Relaxed crystal structures

NaPb2IO6 (P21/c), relaxed in r2SCAN:
{"group": "P2_1/c", "cell": {"a": 6.025, "b": 5.686, "c": 10.152, "beta": 125.74}, "sites": [["Na", "2a", 0, 0, 0], ["Pb", "4e", 0.2651, 0.0142, 0.759], ["I", "2d", 0.5, 0, 0.5], ["O", "4e", 0.2077, 0.0363, 0.2796], ["O", "4e", 0.3233, 0.2055, 0.5577], ["O", "4e", 0.3308, 0.7371, 0.5204]]}

NaLa2TaO6 (P21/c), relaxed in r2SCAN:
{"group": "P2_1/n", "cell": {"a": 5.692, "b": 5.974, "c": 8.164, "beta": 90.85}, "sites": [["Na", "2a", 0, 0, 0], ["Ta", "2d", 0.5, 0.5, 0], ["La", "4e", 0.4837, 0.0586, 0.2544], ["O", "4e", 0.2146, 0.3246, 0.0511], ["O", "4e", 0.6166, 0.448, 0.2282], ["O", "4e", 0.331, 0.7774, 0.0695]]}

NaLaTi2O6 (Imm2), relaxed in r2SCAN:
{"group": "Imm2", "cell": {"a": 5.47, "b": 7.684, "c": 5.476}, "sites": [["Na", "2a", 0, 0, 0.5], ["La", "2b", 0, 0.5, 0.4886], ["Ti", "4d", 0, 0.249, -0.0062], ["O", "2a", 0, 0, 0.0582], ["O", "2b", 0, 0.5, 0.9272], ["O", "8e", 0.2489, 0.2844, 0.245]]}

RbNaTa2O6 (R3m), relaxed in r2SCAN:
{"group": "R3m", "cell": {"a": 5.647, "c": 13.859}, "sites": [["Na", "3a", 0, 0, 0.008], ["Rb", "3a", 0, 0, 0.4975], ["Ta", "3a", 0, 0, 0.251], ["Ta", "3a", 0, 0, 0.7509], ["O", "9b", 0.4996, 0.5004, 0.9942], ["O", "9b", 0.5008, 0.4992, 0.493]]}

RbNaTa2O6 (P4/mmm), relaxed in r2SCAN:
{"group": "P4/mmm", "cell": {"a": 3.989, "c": 7.969}, "sites": [["Na", "1a", 0, 0, 0], ["Rb", "1b", 0, 0, 0.5], ["Ta", "2h", 0.5, 0.5, 0.2455], ["O", "1c", 0.5, 0.5, 0], ["O", "1d", 0.5, 0.5, 0.5], ["O", "4i", 0, 0.5, 0.2403]]}
